Computed properties of Zr4Rh4AsP3 (P-43m)

Zr4Rh4AsP3 was derived from ZrRhAs (F-43m; itself a constructed crystal) by replacing 75% of the As by P in an ordered pattern.

Method
r2SCAN: meta-GGA DFT (our DFT code), gave the structure
G0W0@HSE06: many-body GW (VASP), at the r2SCAN geometry
PBEsol: plane-wave DFT (our DFT code), relaxed for itself

Computing times, on virtual CPUs of a shared AMD EPYC server
Method | k-points | One run
r2SCAN (our DFT code) | 4×4×4 | 24 s on 1 CPU
PBEsol (our DFT code) | 4×4×4 | 19 s on 1 CPU
TASK (VASP) | 4×4×4 | not given
HSE06 (our DFT code) | 3×3×3 | 72 s on 1 CPU
G0W0@HSE06 (VASP) | 2×2×2 | not given
evGW0@r2SCAN (VASP) | 2×2×2 | not given
One run is the wall time to compute the 12-atom cell from scratch, at fixed geometry with those k-points, plus any analysis of its bands, orbitals and charges, which differs between methods.

The G0W0@HSE06 gap is rough, as its basis and k-mesh aren't fully converged. The formation energy's elemental references include orthorhombic P.

Properties
Property | Method and value
Band gap (eV) | r2SCAN gives 1.54, G0W0@HSE06 gives 1.99, PBEsol gives 1.42
Formation energy (eV/atom) | r2SCAN gives −1.179, PBEsol gives −1.072
Volume per atom (Å³) | r2SCAN gives 17.90, PBEsol gives 17.53
Mean static permittivity | r2SCAN gives 20.9, PBEsol gives 22.1
Bulk modulus (GPa) | PBEsol gives 172
Harmonic-mean electron mass (m_e) | r2SCAN gives 0.421

In r2SCAN the valence edge is mainly Zr d. The self-consistent evGW0@r2SCAN in the program VASP gives a band gap of 1.92 eV.

Stability
At 0 K, r2SCAN finds no imaginary vibration at the zone centre. Its r2SCAN energy of mixing from ZrRhAs and ZrRhP in the F-43m structure is +3 meV/atom.

Structure
data_Zr4Rh4AsP3
_symmetry_space_group_name_H-M 'P-43m'
_symmetry_Int_Tables_number 215
_cell_length_a 5.988
_cell_length_b 5.988
_cell_length_c 5.988
_cell_angle_alpha 90
_cell_angle_beta 90
_cell_angle_gamma 90
loop_
_atom_site_label
_atom_site_fract_x
_atom_site_fract_y
_atom_site_fract_z
P1 0 0.5 0.5
As1 0 0 0
Zr1 0 0 0.5
Zr2 0.5 0.5 0.5
Rh1 0.2526 0.2526 0.2526